Relaxed point defects in Al2SiRu2 (I4mm)

Each is one defect in a periodic cell, named by the atoms that it adds and removes. Nearby atoms may have rearranged, and its site needn't be the most stable one. Unless it was free, the lattice is the bulk crystal's, which may come from another functional.

One interstitial H atom (Al18HRu18Si9, net moment 0.9 μB), relaxed in r2SCAN with the lattice free:
46
Lattice="-9.2359 0 0 0 -9.2301 -0.0045 4.618 -4.6116 6.9949" pbc="T T T"
H -1.54 -1.956 0.052
Ru -7.693 -7.694 1.64
Ru -4.623 -7.694 1.64
Ru -1.54 -7.703 1.634
Ru -7.691 -4.628 1.639
Ru -4.626 -4.628 1.639
Ru -1.54 -4.611 1.637
Ru -7.706 -1.546 1.636
Ru -4.611 -1.546 1.636
Ru -1.54 -1.531 1.712
Si -6.158 -9.242 2.789
Si -3.086 -9.228 2.803
Si 0.006 -9.228 2.803
Si -6.158 -6.162 2.799
Si -3.074 -6.158 2.789
Si -0.006 -6.158 2.789
Si -6.158 -3.079 2.79
Si -3.09 -3.091 2.803
Si 0.009 -3.091 2.803
Al -4.623 -10.777 4.281
Al -1.54 -10.779 4.287
Al 1.542 -10.777 4.281
Al -4.604 -7.71 4.27
Al -1.54 -7.693 4.282
Al 1.523 -7.71 4.27
Al -4.61 -4.611 4.276
Al -1.54 -4.623 4.285
Al 1.53 -4.611 4.276
Ru 3.078 -6.17 5.447
Ru -3.078 -12.312 5.512
Ru -0.003 -12.312 5.512
Ru 3.078 -12.319 5.52
Ru -3.074 -9.242 5.509
Ru -0.006 -9.242 5.509
Ru 3.078 -9.227 5.513
Ru -3.087 -6.16 5.52
Ru 0.007 -6.16 5.52
Al -4.578 -13.807 6.985
Al 1.498 -13.807 6.985
Al -1.54 -10.777 6.987
Al 1.541 -10.775 6.987
Al 4.614 -10.775 6.987
Al -4.538 -7.765 6.984
Al 1.458 -7.765 6.984
Al -1.54 -7.696 6.988
Al -1.54 -4.622 6.991
